Relaxed structures from a DFT study of H at the coincidence interface of Rh(111) with O-terminated α-quartz SiO2(0001)

They can include metastable forms and reference structures, such as a clean host or a free molecule. Learned potentials proposed many of the starting structures, and made any amorphous part.

A periodic cell (HO48Rh92Si20), relaxed in r2SCAN with the first 25 atoms held:
161
Lattice="9.4058 2.3273 0 -6.7184 6.982 0 1.2485 0.1723 25.9086" pbc="T T T"
Si 6.759 2.801 22.11
Si -1.368 5.138 22.058
Si 3.538 5.823 22.062
Si 2.086 1.313 22.208
O 3.373 4.377 22.746
O -1.417 3.805 22.944
O 6.399 4.162 22.872
O -1.533 6.417 23.088
O -4.511 6.906 23.083
O 6.554 1.607 23.213
O 1.36 2.375 23.244
O 3.611 6.901 23.314
Rh -2.983 6.443 24.559
Rh 3.714 4.147 24.734
Rh -0.254 1.803 24.829
Rh 5.121 1.808 24.815
Rh 1.062 4.144 24.845
Rh 6.403 4.155 24.824
Rh -0.327 6.392 24.82
Rh 5.032 6.444 24.834
Rh 1.053 8.769 24.837
Rh 3.719 8.832 24.817
Rh 2.431 1.874 24.937
Rh -1.655 4.065 24.865
Rh 2.333 6.461 24.858
Rh 2.502 0.865 1.042
Rh 3.82 3.197 1.033
Rh 6.515 3.207 1.037
Rh -2.928 5.52 1.05
Rh -0.224 5.514 1.028
Rh 5.137 5.524 1.045
Rh 1.148 7.862 1.046
Rh -0.198 0.849 1.103
Rh -1.568 3.196 1.103
Rh 1.149 3.203 1.11
Rh 2.471 5.514 1.109
Rh -1.552 7.832 1.114
Rh 3.837 7.853 1.06
Rh 7.847 2.391 3.242
Rh -4.251 4.736 3.237
Rh 3.816 4.721 3.246
Rh -0.213 2.397 3.263
Rh 2.475 2.396 3.252
Rh 5.165 2.395 3.265
Rh -1.57 4.715 3.273
Rh 1.124 4.733 3.265
Rh 6.505 4.716 3.263
Rh -5.586 7.049 3.254
Rh -2.892 7.048 3.281
Rh -0.22 7.044 3.251
Rh 2.469 7.047 3.284
Rh 5.151 3.944 5.447
Rh 1.128 1.62 5.456
Rh 3.809 1.614 5.461
Rh 6.494 1.621 5.452
Rh -2.916 3.94 5.455
Rh -0.221 3.948 5.451
Rh 2.467 3.942 5.45
Rh 7.845 3.942 5.451
Rh -4.254 6.272 5.461
Rh -1.562 6.268 5.46
Rh 1.129 6.277 5.458
Rh 3.808 6.271 5.456
Rh 2.468 8.601 5.459
Rh -0.224 0.846 7.644
Rh -1.557 3.163 7.649
Rh 3.793 3.171 7.646
Rh -0.218 5.498 7.639
Rh 5.149 5.5 7.63
Rh -1.573 7.82 7.65
Rh 2.449 0.842 7.664
Rh 1.112 3.175 7.658
Rh 6.497 3.165 7.651
Rh -2.911 5.483 7.655
Rh 2.456 5.484 7.671
Rh 1.13 7.821 7.654
Rh 3.8 7.82 7.664
Rh -0.224 2.383 9.842
Rh 5.122 2.396 9.78
Rh -1.56 4.674 9.849
Rh 3.759 4.713 9.828
Rh 6.46 4.696 9.824
Rh -5.599 7.023 9.842
Rh -2.928 7.024 9.801
Rh -0.241 7.041 9.797
Rh 5.137 7.036 9.829
Rh 2.434 2.378 9.902
Rh 7.811 2.378 9.857
Rh 1.133 4.721 9.888
Rh 2.434 7.055 9.892
Rh 3.797 1.574 11.916
Rh -2.913 3.92 11.947
Rh 5.104 3.965 11.932
Rh -1.59 6.228 11.904
Rh 1.125 1.53 12.018
Rh 6.449 1.667 11.962
Rh -0.194 3.968 12.019
Rh 7.801 3.961 11.953
Rh 3.771 6.299 11.961
Rh 2.452 8.595 12.014
Rh -4.227 6.224 12.073
Rh 1.058 6.388 12.054
Rh 2.432 3.98 12.231
O 5.006 1.431 13.691
O 9.768 2.528 13.734
O 3.942 3.775 13.748
O 1.112 4.119 13.839
O 5.99 5.808 13.879
O 7.924 4.283 14.051
H 7.101 4.846 14.244
O 0.403 6.665 14.154
O -3.694 6.158 14.274
Rh -1.642 6.56 14.354
Si 4.396 2.584 14.735
Si 1.191 5.415 14.84
Si 8.971 3.332 14.877
Si -3.481 4.681 14.929
O 2.679 5.934 15.231
O -1.907 4.836 15.498
O 0.651 1.871 15.684
O 3.277 1.87 15.654
O 5.604 3.104 15.665
O 8.131 2.439 15.931
O 5.042 6.537 16.18
O 0.525 5.001 16.274
Si 1.966 1.604 16.573
Si 3.536 6.113 16.593
Si 6.713 2.54 16.7
Si -0.95 4.728 16.842
O -4.821 7.092 17.2
O -0.438 8.059 17.203
O -1.149 3.251 17.408
O 3.51 4.733 17.425
O 3.013 7.305 17.545
O 1.965 2.633 17.803
O -1.409 5.812 17.943
O 6.761 3.529 17.965
Si 3.769 8.528 18.296
Si 2.629 3.911 18.508
Si -0.934 7.257 18.519
Si 7.37 4.887 18.575
O 9.303 2.367 19.021
O 6.188 5.877 18.985
O 1.435 4.8 19.114
O 4.542 1.026 19.224
O 4.795 8.007 19.42
O 0.286 7.088 19.562
O 3.593 3.437 19.702
O -1.089 2.282 19.849
Si 5.694 6.885 20.146
Si 9.11 3.286 20.339
Si 1.047 5.852 20.279
Si 4.354 2.181 20.363
O 5.822 2.639 20.809
O 1.18 1.278 20.878
O -2.478 5.278 20.888
O 2.359 6.331 21.065
O 4.886 6.008 21.208
O 0.073 5.17 21.345
O 8.278 2.627 21.548
O 3.566 1.644 21.659

A periodic cell (HO48Rh92Si20), relaxed in r2SCAN with the first 25 atoms held:
161
Lattice="9.4058 2.3273 0 -6.7184 6.982 0 1.2485 0.1723 25.9086" pbc="T T T"
Si 6.759 2.801 22.11
Si -1.368 5.138 22.058
Si 3.538 5.823 22.062
Si 2.086 1.313 22.208
O 3.373 4.377 22.746
O -1.417 3.805 22.944
O 6.399 4.162 22.872
O -1.533 6.417 23.088
O -4.511 6.906 23.083
O 6.554 1.607 23.213
O 1.36 2.375 23.244
O 3.611 6.901 23.314
Rh -2.983 6.443 24.559
Rh 3.714 4.147 24.734
Rh -0.254 1.803 24.829
Rh 5.121 1.808 24.815
Rh 1.062 4.144 24.845
Rh 6.403 4.155 24.824
Rh -0.327 6.392 24.82
Rh 5.032 6.444 24.834
Rh 1.053 8.769 24.837
Rh 3.719 8.832 24.817
Rh 2.431 1.874 24.937
Rh -1.655 4.065 24.865
Rh 2.333 6.461 24.858
Rh 2.502 0.878 1.044
Rh 3.818 3.209 1.033
Rh 6.514 3.219 1.036
Rh -2.93 5.532 1.046
Rh -0.225 5.524 1.03
Rh 5.136 5.536 1.045
Rh 1.147 7.874 1.045
Rh -0.201 0.863 1.103
Rh -1.569 3.211 1.105
Rh 1.147 3.215 1.108
Rh 2.471 5.528 1.11
Rh -1.553 7.845 1.112
Rh 3.836 7.865 1.058
Rh 7.843 2.414 3.24
Rh 3.816 4.743 3.248
Rh -4.252 4.761 3.234
Rh -0.221 7.068 3.249
Rh -0.217 2.422 3.266
Rh 2.472 2.421 3.252
Rh 5.163 2.416 3.268
Rh -1.572 4.741 3.277
Rh 6.502 4.74 3.262
Rh 1.125 4.757 3.263
Rh -5.591 7.074 3.252
Rh -2.897 7.075 3.276
Rh 2.468 7.071 3.285
Rh -2.916 3.978 5.449
Rh 5.147 3.979 5.449
Rh 1.123 1.652 5.456
Rh 3.803 1.651 5.466
Rh 6.491 1.657 5.453
Rh -0.229 3.983 5.455
Rh 2.461 3.976 5.45
Rh 7.839 3.977 5.453
Rh -4.257 6.306 5.454
Rh -1.571 6.306 5.454
Rh 1.124 6.315 5.456
Rh 3.806 6.306 5.456
Rh 2.467 8.638 5.458
Rh 1.102 3.219 7.647
Rh 5.143 5.545 7.622
Rh -0.217 5.551 7.632
Rh 1.122 7.874 7.646
Rh -0.233 0.886 7.65
Rh 2.443 0.89 7.659
Rh -1.571 3.203 7.663
Rh 3.793 3.218 7.655
Rh 6.489 3.208 7.66
Rh -2.913 5.535 7.651
Rh 2.456 5.536 7.662
Rh -1.576 7.873 7.656
Rh 3.794 7.866 7.668
Rh 5.123 2.464 9.82
Rh -1.571 4.733 9.84
Rh 1.098 4.792 9.828
Rh 3.765 4.768 9.838
Rh 6.488 4.753 9.814
Rh -5.602 7.078 9.839
Rh -2.938 7.091 9.804
Rh -0.242 7.109 9.797
Rh 5.139 7.091 9.806
Rh -0.23 2.429 9.856
Rh 2.431 2.429 9.891
Rh 7.821 2.438 9.88
Rh 2.451 7.093 9.918
Rh -2.9 3.993 11.93
Rh 5.126 4.014 11.949
Rh -1.6 6.297 11.883
Rh 1.127 1.591 12.025
Rh 3.792 1.689 11.953
Rh 6.442 1.736 11.98
Rh -0.219 4.029 12.015
Rh 2.386 4.065 11.976
Rh 3.807 6.342 12.012
Rh 1.038 6.443 12.034
Rh 2.443 8.652 12.015
Rh 7.817 4.047 12.056
Rh -4.235 6.306 12.054
O 5.402 5.886 13.618
O 9.846 2.545 13.686
O 4.846 1.445 13.761
O 1.24 4.231 13.801
O 8.016 4.385 14.04
O 0.271 6.704 14.11
O -3.794 6.124 14.25
H 2.666 3.655 14.332
Rh -1.78 6.52 14.319
O 3.643 3.693 14.456
Si 9.055 3.432 14.812
Si 1.103 5.506 14.821
Si 5.735 6.916 14.823
Si 4.405 2.411 15.04
O -2.061 4.69 15.331
O 2.522 6.107 15.304
O 0.875 1.851 15.592
O 5.739 2.978 15.696
O 8.301 2.52 15.946
O 3.49 1.53 16.036
O 4.951 6.438 16.141
O 0.379 4.969 16.173
Si 3.453 6.04 16.62
Si 1.994 1.446 16.679
Si 6.886 2.496 16.718
Si -1.107 4.696 16.702
O -4.952 6.939 17.24
O -0.223 7.997 17.214
O 3.377 4.59 17.325
O -1.219 3.249 17.358
O 3.006 7.126 17.726
O -1.534 5.849 17.757
O 1.902 2.483 17.904
O 6.815 3.477 17.994
Si -0.925 7.206 18.44
Si 3.708 8.416 18.396
Si 2.585 3.807 18.508
Si 7.369 4.87 18.564
O 6.169 5.836 18.999
O 9.247 2.275 19.099
O 1.41 4.695 19.145
O -2.138 8.01 19.152
O 0.219 6.947 19.544
O 4.79 7.992 19.505
O 3.629 3.416 19.666
O -1.054 2.289 19.818
Si 5.706 6.852 20.168
Si 4.376 2.148 20.326
Si 1.045 5.778 20.285
Si 9.107 3.287 20.352
O 5.836 2.606 20.806
O 1.178 1.279 20.879
O -2.439 5.254 20.857
O 2.375 6.299 21.027
O 4.917 5.992 21.255
O 0.107 5.146 21.414
O 3.564 1.618 21.618
O 8.286 2.662 21.585

A periodic cell (HO48Rh92Si20), relaxed in r2SCAN with the first 25 atoms held:
161
Lattice="9.4058 2.3273 0 -6.7184 6.982 0 1.2485 0.1723 25.9086" pbc="T T T"
Si 6.759 2.801 22.11
Si -1.368 5.138 22.058
Si 3.538 5.823 22.062
Si 2.086 1.313 22.208
O 3.373 4.377 22.746
O -1.417 3.805 22.944
O 6.399 4.162 22.872
O -1.533 6.417 23.088
O -4.511 6.906 23.083
O 6.554 1.607 23.213
O 1.36 2.375 23.244
O 3.611 6.901 23.314
Rh -2.983 6.443 24.559
Rh 3.714 4.147 24.734
Rh -0.254 1.803 24.829
Rh 5.121 1.808 24.815
Rh 1.062 4.144 24.845
Rh 6.403 4.155 24.824
Rh -0.327 6.392 24.82
Rh 5.032 6.444 24.834
Rh 1.053 8.769 24.837
Rh 3.719 8.832 24.817
Rh 2.431 1.874 24.937
Rh -1.655 4.065 24.865
Rh 2.333 6.461 24.858
Rh 2.513 0.876 1.047
Rh 3.83 3.207 1.038
Rh 6.525 3.215 1.039
Rh -0.213 5.522 1.03
Rh 5.146 5.531 1.047
Rh 1.158 7.87 1.048
Rh -0.187 0.858 1.106
Rh -1.557 3.206 1.105
Rh 1.164 3.213 1.11
Rh -2.917 5.529 1.053
Rh 2.484 5.525 1.114
Rh -1.541 7.842 1.119
Rh 3.849 7.863 1.06
Rh 7.868 2.409 3.243
Rh -4.229 4.754 3.238
Rh -0.191 2.416 3.266
Rh 2.497 2.414 3.256
Rh 5.188 2.411 3.277
Rh -1.549 4.735 3.276
Rh 3.839 4.739 3.259
Rh 6.53 4.736 3.263
Rh 1.147 4.75 3.27
Rh -5.565 7.068 3.261
Rh -2.871 7.067 3.289
Rh -0.196 7.062 3.256
Rh 2.493 7.065 3.291
Rh 1.16 1.648 5.462
Rh 3.843 1.648 5.472
Rh 6.529 1.647 5.461
Rh -2.884 3.97 5.456
Rh -0.188 3.977 5.453
Rh 2.501 3.973 5.462
Rh 5.184 3.974 5.457
Rh 7.875 3.969 5.458
Rh -4.223 6.3 5.47
Rh -1.53 6.297 5.464
Rh 1.166 6.306 5.467
Rh 3.84 6.3 5.468
Rh 2.503 8.629 5.468
Rh -1.519 3.203 7.648
Rh -0.169 5.537 7.637
Rh 5.193 5.537 7.633
Rh -0.179 0.879 7.656
Rh 2.493 0.875 7.665
Rh 1.155 3.213 7.659
Rh 3.836 3.207 7.671
Rh 6.545 3.206 7.653
Rh -2.868 5.524 7.66
Rh 2.503 5.529 7.705
Rh -1.524 7.853 7.666
Rh 1.172 7.863 7.657
Rh 3.842 7.862 7.69
Rh -0.198 2.418 9.831
Rh 5.202 2.441 9.794
Rh -1.504 4.713 9.848
Rh 6.528 4.731 9.848
Rh -2.874 7.072 9.814
Rh -0.171 7.074 9.809
Rh 5.196 7.079 9.819
Rh 2.511 2.422 9.86
Rh 7.88 2.403 9.888
Rh 1.194 4.751 9.903
Rh 3.826 4.752 9.864
Rh -5.553 7.064 9.895
Rh 2.513 7.071 9.938
Rh 3.882 1.637 11.944
Rh -2.829 3.982 11.948
Rh -1.529 6.266 11.9
Rh 1.141 1.676 11.972
Rh 6.513 1.688 11.984
Rh -0.162 4.005 12.031
Rh 5.19 3.989 11.957
Rh 7.881 3.993 12.022
Rh 3.898 6.361 12.033
Rh -4.189 6.302 12.12
Rh 1.112 6.404 12.071
Rh 2.517 8.65 12.057
Rh 2.495 4.062 12.211
H 2.49 1.012 12.869
O 5.474 5.984 13.637
O 5.138 1.413 13.741
O 3.959 3.695 13.729
O 1.148 4.065 13.791
O 7.977 4.067 13.982
O 2.704 8.757 14.001
O 0.419 6.591 14.134
O -3.671 6.198 14.308
Rh -1.624 6.511 14.347
Si 4.455 2.555 14.758
Si 8.922 3.07 14.834
Si 1.186 5.334 14.832
Si -3.59 4.655 14.852
O -1.972 4.675 15.326
O 2.653 5.831 15.277
O 0.78 1.592 15.416
O 3.362 1.784 15.655
O 5.595 3.155 15.713
O 8.122 2.522 16.14
O 0.445 4.872 16.204
O 5.025 6.488 16.154
Si 1.984 1.499 16.47
Si 3.528 6.066 16.614
Si -1.052 4.61 16.718
Si 6.66 2.564 16.779
O -4.786 7.046 17.227
O -0.527 8.054 17.183
O -1.246 3.153 17.336
O 3.511 4.702 17.466
O 1.887 2.619 17.628
O 3.023 7.273 17.557
O -1.48 5.75 17.784
O 6.637 3.491 18.096
Si 3.763 8.508 18.306
Si -0.959 7.149 18.448
Si 2.602 3.798 18.454
Si 7.322 4.861 18.582
O 9.298 2.361 19.022
O 6.185 5.904 18.99
O 1.427 4.646 19.152
O -2.155 7.844 19.28
O 0.306 6.948 19.431
O 4.761 8.002 19.465
O 3.576 3.254 19.605
O -1.085 2.293 19.828
Si 1.059 5.771 20.246
Si 5.686 6.888 20.16
Si 4.37 2.075 20.349
Si 9.11 3.296 20.327
O 5.813 2.595 20.819
O 1.177 1.289 20.879
O -2.482 5.278 20.897
O 2.366 6.288 21.031
O 4.899 5.995 21.229
O 0.075 5.176 21.357
O 8.277 2.645 21.545
O 3.573 1.617 21.674

A periodic cell (HO48Rh92Si20), relaxed in r2SCAN with the first 25 atoms held:
161
Lattice="9.4058 2.3273 0 -6.7184 6.982 0 1.2485 0.1723 25.9086" pbc="T T T"
Si 6.759 2.801 22.11
Si -1.368 5.138 22.058
Si 3.538 5.823 22.062
Si 2.086 1.313 22.208
O 3.373 4.377 22.746
O -1.417 3.805 22.944
O 6.399 4.162 22.872
O -1.533 6.417 23.088
O -4.511 6.906 23.083
O 6.554 1.607 23.213
O 1.36 2.375 23.244
O 3.611 6.901 23.314
Rh -2.983 6.443 24.559
Rh 3.714 4.147 24.734
Rh -0.254 1.803 24.829
Rh 5.121 1.808 24.815
Rh 1.062 4.144 24.845
Rh 6.403 4.155 24.824
Rh -0.327 6.392 24.82
Rh 5.032 6.444 24.834
Rh 1.053 8.769 24.837
Rh 3.719 8.832 24.817
Rh 2.431 1.874 24.937
Rh -1.655 4.065 24.865
Rh 2.333 6.461 24.858
Rh 2.509 0.869 1.046
Rh 3.825 3.2 1.036
Rh 6.521 3.21 1.04
Rh -0.218 5.517 1.031
Rh 5.142 5.526 1.048
Rh 1.155 7.864 1.047
Rh -0.191 0.852 1.105
Rh -1.562 3.199 1.105
Rh 1.156 3.206 1.113
Rh -2.921 5.522 1.054
Rh 2.479 5.518 1.114
Rh -1.546 7.835 1.119
Rh 3.845 7.856 1.062
Rh 7.86 2.396 3.244
Rh -4.238 4.742 3.243
Rh -0.2 2.404 3.268
Rh 2.488 2.402 3.261
Rh 5.179 2.399 3.274
Rh -1.557 4.722 3.279
Rh 1.138 4.739 3.271
Rh 3.83 4.726 3.256
Rh 6.518 4.722 3.268
Rh -0.205 7.05 3.255
Rh -5.574 7.056 3.26
Rh -2.879 7.055 3.289
Rh 2.483 7.053 3.292
Rh 1.145 1.63 5.467
Rh 3.826 1.625 5.476
Rh 6.517 1.629 5.459
Rh -2.897 3.949 5.46
Rh -0.202 3.956 5.459
Rh 2.484 3.954 5.464
Rh 5.17 3.953 5.456
Rh 7.863 3.951 5.458
Rh -4.236 6.281 5.469
Rh -1.544 6.277 5.466
Rh 1.151 6.287 5.467
Rh 3.827 6.281 5.471
Rh 2.489 8.61 5.468
Rh -0.185 5.513 7.639
Rh 5.173 5.511 7.641
Rh -0.203 0.856 7.656
Rh 2.474 0.856 7.673
Rh -1.532 3.174 7.659
Rh 1.135 3.186 7.675
Rh 3.82 3.183 7.658
Rh 6.523 3.178 7.663
Rh -2.88 5.497 7.656
Rh 2.48 5.498 7.701
Rh -1.543 7.833 7.659
Rh 1.153 7.837 7.659
Rh 3.821 7.831 7.688
Rh 5.16 2.411 9.796
Rh -1.517 4.685 9.849
Rh 6.499 4.707 9.841
Rh -2.894 7.043 9.802
Rh -0.193 7.054 9.806
Rh 5.18 7.056 9.816
Rh -0.204 2.384 9.868
Rh 2.461 2.389 9.914
Rh 7.849 2.387 9.886
Rh 1.169 4.728 9.911
Rh 3.796 4.725 9.85
Rh -5.57 7.038 9.851
Rh 2.491 7.051 9.941
Rh 3.838 1.586 11.922
Rh -2.848 3.961 11.94
Rh -1.551 6.248 11.9
Rh 1.152 1.546 12.05
Rh 6.475 1.675 11.986
Rh -0.172 3.974 12.039
Rh 5.151 3.955 11.951
Rh 7.815 3.994 12.027
Rh -4.181 6.285 12.059
Rh 3.909 6.308 12.056
Rh 1.069 6.372 12.098
Rh 2.477 8.66 12.062
Rh 2.472 3.964 12.229
H 2.562 7.053 12.904
O 5.456 5.99 13.639
O 5.015 1.409 13.724
O 9.848 2.612 13.735
O 3.921 3.727 13.74
O 1.118 4.086 13.816
O 7.884 4.352 13.996
O 0.351 6.609 14.162
O -3.719 6.213 14.268
Rh -1.686 6.523 14.346
Si 4.369 2.556 14.756
Si 8.916 3.43 14.81
Si -3.619 4.679 14.842
Si 1.141 5.36 14.849
O 2.607 5.887 15.279
O -2.012 4.714 15.353
O 3.227 1.838 15.637
O 0.601 1.904 15.699
O 5.539 3.1 15.706
O 8.1 2.468 15.849
O 4.985 6.52 16.142
O 0.418 4.921 16.235
Si 1.915 1.581 16.56
Si 3.499 6.078 16.611
Si 6.71 2.528 16.665
Si -1.083 4.673 16.74
O -0.419 8.027 17.15
O -4.874 7.061 17.171
O -1.251 3.222 17.366
O 3.496 4.697 17.436
O 2.994 7.264 17.578
O 1.963 2.581 17.815
O -1.518 5.812 17.804
O 6.757 3.465 17.976
Si 3.756 8.503 18.296
Si -0.956 7.209 18.44
Si 2.628 3.858 18.516
Si 7.332 4.845 18.564
O 9.301 2.338 19.041
O 6.15 5.826 19
O 1.431 4.728 19.14
O -2.163 7.978 19.195
O 4.81 7.999 19.406
O 0.255 6.993 19.487
O 3.611 3.4 19.699
O -1.09 2.272 19.819
Si 5.696 6.873 20.14
Si 4.369 2.138 20.346
Si 9.109 3.286 20.335
Si 1.045 5.816 20.266
O 5.83 2.604 20.811
O 1.175 1.288 20.881
O -2.46 5.259 20.868
O 2.361 6.316 21.046
O 4.894 6.024 21.23
O 0.084 5.177 21.372
O 3.569 1.615 21.647
O 8.281 2.642 21.557

A periodic cell (HO48Rh92Si20), relaxed in r2SCAN with the first 25 atoms held:
161
Lattice="9.4058 2.3273 0 -6.7184 6.982 0 1.2485 0.1723 25.9086" pbc="T T T"
Si 6.759 2.801 22.11
Si -1.368 5.138 22.058
Si 3.538 5.823 22.062
Si 2.086 1.313 22.208
O 3.373 4.377 22.746
O -1.417 3.805 22.944
O 6.399 4.162 22.872
O -1.533 6.417 23.088
O -4.511 6.906 23.083
O 6.554 1.607 23.213
O 1.36 2.375 23.244
O 3.611 6.901 23.314
Rh -2.983 6.443 24.559
Rh 3.714 4.147 24.734
Rh -0.254 1.803 24.829
Rh 5.121 1.808 24.815
Rh 1.062 4.144 24.845
Rh 6.403 4.155 24.824
Rh -0.327 6.392 24.82
Rh 5.032 6.444 24.834
Rh 1.053 8.769 24.837
Rh 3.719 8.832 24.817
Rh 2.431 1.874 24.937
Rh -1.655 4.065 24.865
Rh 2.333 6.461 24.858
Rh 2.515 0.871 1.045
Rh 3.832 3.203 1.037
Rh 6.526 3.212 1.038
Rh -0.212 5.519 1.03
Rh 5.147 5.527 1.047
Rh 1.16 7.866 1.048
Rh -0.185 0.854 1.105
Rh -1.555 3.202 1.105
Rh 1.164 3.209 1.111
Rh -2.914 5.525 1.053
Rh 2.486 5.521 1.113
Rh -1.538 7.838 1.119
Rh 3.851 7.858 1.061
Rh 7.872 2.401 3.242
Rh -4.224 4.746 3.239
Rh -0.187 2.409 3.265
Rh 2.502 2.406 3.254
Rh 5.192 2.404 3.276
Rh -1.544 4.728 3.277
Rh 1.151 4.743 3.27
Rh 3.843 4.732 3.259
Rh 6.534 4.728 3.263
Rh -5.561 7.06 3.259
Rh -2.867 7.059 3.288
Rh -0.193 7.054 3.256
Rh 2.497 7.058 3.291
Rh 1.165 1.637 5.46
Rh 3.849 1.636 5.468
Rh 6.535 1.637 5.46
Rh -2.879 3.958 5.457
Rh -0.184 3.964 5.457
Rh 2.506 3.962 5.46
Rh 5.19 3.963 5.455
Rh 7.882 3.959 5.457
Rh -4.216 6.288 5.468
Rh -1.523 6.284 5.465
Rh 1.17 6.293 5.466
Rh 3.845 6.287 5.468
Rh 2.509 8.617 5.468
Rh -0.163 5.519 7.643
Rh 5.203 5.522 7.637
Rh -0.176 0.865 7.651
Rh 2.498 0.862 7.659
Rh -1.506 3.183 7.662
Rh 1.161 3.197 7.658
Rh 3.844 3.192 7.667
Rh 6.548 3.187 7.655
Rh -2.859 5.504 7.66
Rh 2.513 5.515 7.701
Rh -1.518 7.838 7.661
Rh 1.176 7.848 7.653
Rh 3.848 7.848 7.681
Rh 5.208 2.419 9.791
Rh -1.498 4.697 9.85
Rh 6.544 4.712 9.847
Rh -2.87 7.052 9.802
Rh -0.163 7.055 9.809
Rh 5.2 7.068 9.815
Rh -0.178 2.399 9.856
Rh 2.52 2.409 9.854
Rh 7.89 2.387 9.884
Rh 1.206 4.743 9.892
Rh 3.839 4.738 9.86
Rh -5.544 7.048 9.883
Rh 2.521 7.057 9.935
Rh 3.873 1.608 11.917
Rh -1.536 6.289 11.907
Rh 1.204 1.629 11.968
Rh 6.518 1.675 11.982
Rh -2.869 3.946 11.968
Rh 5.202 3.964 11.95
Rh 7.898 3.966 12.02
Rh 3.905 6.352 12.032
Rh -0.077 3.96 12.061
Rh -4.19 6.334 12.093
Rh 1.13 6.402 12.067
Rh 2.54 8.642 12.052
Rh 2.533 4.017 12.232
H -1.486 4.588 12.836
O 5.093 1.436 13.724
O 3.979 3.737 13.742
O 5.406 6.043 13.656
O 1.186 4.076 13.805
O 7.957 4.042 13.98
O 2.746 8.777 13.998
O 0.402 6.602 14.135
O -3.701 6.268 14.284
Rh -1.651 6.559 14.366
Si 4.444 2.577 14.762
Si 8.922 3.07 14.835
Si 1.172 5.356 14.84
Si -3.641 4.729 14.856
O -2.023 4.725 15.341
O 2.629 5.862 15.299
O 0.762 1.617 15.422
O 3.344 1.818 15.661
O 5.6 3.149 15.713
O 8.126 2.507 16.136
O 0.411 4.877 16.194
O 4.99 6.554 16.164
Si 1.968 1.519 16.474
Si 3.509 6.091 16.631
Si -1.084 4.626 16.718
Si 6.664 2.557 16.78
O -4.802 7.059 17.222
O -0.526 8.049 17.185
O -1.272 3.163 17.323
O 3.51 4.714 17.464
O 1.877 2.631 17.64
O 3 7.282 17.591
O -1.492 5.755 17.802
O 6.64 3.487 18.095
Si 3.757 8.523 18.313
Si 2.6 3.813 18.457
Si -0.967 7.156 18.457
Si 7.312 4.866 18.578
O 9.296 2.381 19.025
O 6.17 5.904 18.986
O 1.426 4.667 19.146
O -2.165 7.861 19.275
O 0.293 6.961 19.448
O 4.766 8.018 19.465
O 3.572 3.271 19.612
O -1.091 2.309 19.823
Si 5.683 6.894 20.158
Si 9.106 3.315 20.329
Si 1.055 5.782 20.251
Si 4.366 2.087 20.35
O 5.811 2.6 20.819
O 1.175 1.303 20.88
O -2.479 5.277 20.893
O 2.364 6.294 21.035
O 4.897 6.002 21.227
O 0.077 5.175 21.36
O 8.276 2.656 21.544
O 3.572 1.62 21.674
